Relaxed point defects in Ru2SeS3 (P21)

Each is one defect in a periodic cell, named by the atoms that it adds and removes. Nearby atoms may have rearranged, and its site needn't be the most stable one. Unless it was free, the lattice is the bulk crystal's, which may come from another functional.

La in place of one Ru atom (LaRu15S24Se8, charge +1), loosely relaxed in r2SCAN:
48
Lattice="-5.6466 5.7207 -5.7286 -5.6466 -5.7207 -5.7286 -5.794 5.7207 5.7182" pbc="T T T"
S -7.836 -2.17 -7.804
S -11.996 0.673 -7.832
S -13.622 3.467 -7.784
S -7.821 3.566 -7.704
Ru -8.438 0.022 -7.182
Ru -11.417 2.834 -7.126
Se -10.665 -0.639 -6.488
S -9.149 2.261 -6.528
Se -6.355 -3.527 -4.98
S -7.884 -0.615 -4.962
Se -6.311 2.239 -4.987
Se -12.01 2.278 -4.895
S -13.616 5.096 -4.943
S -7.89 5.118 -4.923
Ru -5.695 0.01 -4.252
Ru -14.282 2.931 -4.265
Ru -8.538 2.919 -4.325
Ru -11.303 0.054 -4.229
Ru -11.379 5.733 -4.247
Ru -5.67 5.709 -4.236
S -9.114 0.628 -3.701
S -5.018 3.537 -3.616
S -10.712 3.581 -3.612
S -14.908 6.272 -3.635
S -9.199 6.388 -3.648
S -5.468 -2.104 -3.433
S -12.093 6.425 -2.152
S -12.049 0.68 -2.113
S -6.342 0.676 -2.126
S -7.876 3.531 -2.141
Ru -8.5 -0.036 -1.52
Ru -11.4 2.866 -1.505
Ru -5.681 2.853 -1.498
Ru -11.428 8.577 -1.484
Ru -2.791 0.054 -1.433
Ru -8.525 5.791 -1.447
S -9.235 2.077 -1.203
Se -10.76 -0.653 -0.765
S -3.485 2.255 -0.806
Se -10.774 5.103 -0.777
S -9.237 7.969 -0.797
Se -5.044 -0.633 -0.74
Se -6.338 2.22 0.73
S -7.768 5.498 0.716
La -9.033 3.254 1.104
Ru -2.957 2.872 1.437
S -5.091 3.545 2.101
S -9.238 6.423 2.109

La in place of one Ru atom (LaRu15S24Se8, charge +2, atomic moments summing to 0.9 μB), loosely relaxed in r2SCAN:
48
Lattice="-5.6466 5.7207 -5.7286 -5.6466 -5.7207 -5.7286 -5.794 5.7207 5.7182" pbc="T T T"
S -7.814 -2.193 -7.806
S -11.971 0.661 -7.835
S -13.644 3.463 -7.763
S -7.743 3.582 -7.662
Ru -8.411 0.01 -7.179
Ru -11.366 2.84 -7.159
Se -10.649 -0.645 -6.493
S -9.11 2.255 -6.544
Se -6.339 -3.571 -5.036
S -7.897 -0.583 -4.975
Se -6.296 2.25 -4.981
Se -11.987 2.248 -4.915
S -13.581 5.068 -4.948
S -7.875 5.119 -4.916
Ru -5.681 0.012 -4.258
Ru -14.257 2.891 -4.282
Ru -8.529 2.918 -4.321
Ru -11.366 5.726 -4.25
Ru -11.302 0.032 -4.247
Ru -5.643 5.697 -4.241
S -9.113 0.644 -3.687
S -4.991 3.52 -3.608
S -10.696 3.571 -3.623
S -14.869 6.177 -3.634
S -9.181 6.39 -3.645
S -5.753 -2.024 -3.439
S -12.023 0.67 -2.125
S -6.325 0.693 -2.114
S -7.858 3.529 -2.145
S -12.063 6.407 -2.149
Ru -8.487 -0.02 -1.497
Ru -11.378 2.852 -1.496
Ru -5.665 2.85 -1.498
Ru -11.393 8.563 -1.474
Ru -2.768 0.045 -1.422
Ru -8.494 5.779 -1.444
S -9.173 2.135 -1.131
Se -10.732 -0.656 -0.771
S -3.479 2.248 -0.803
Se -10.744 5.093 -0.782
S -9.213 7.937 -0.773
Se -5.016 -0.628 -0.745
Se -6.382 2.234 0.732
S -7.775 5.346 0.722
Ru -2.952 2.871 1.438
La -9.168 3.135 1.355
S -5.095 3.524 2.087
S -9.2 6.382 2.1
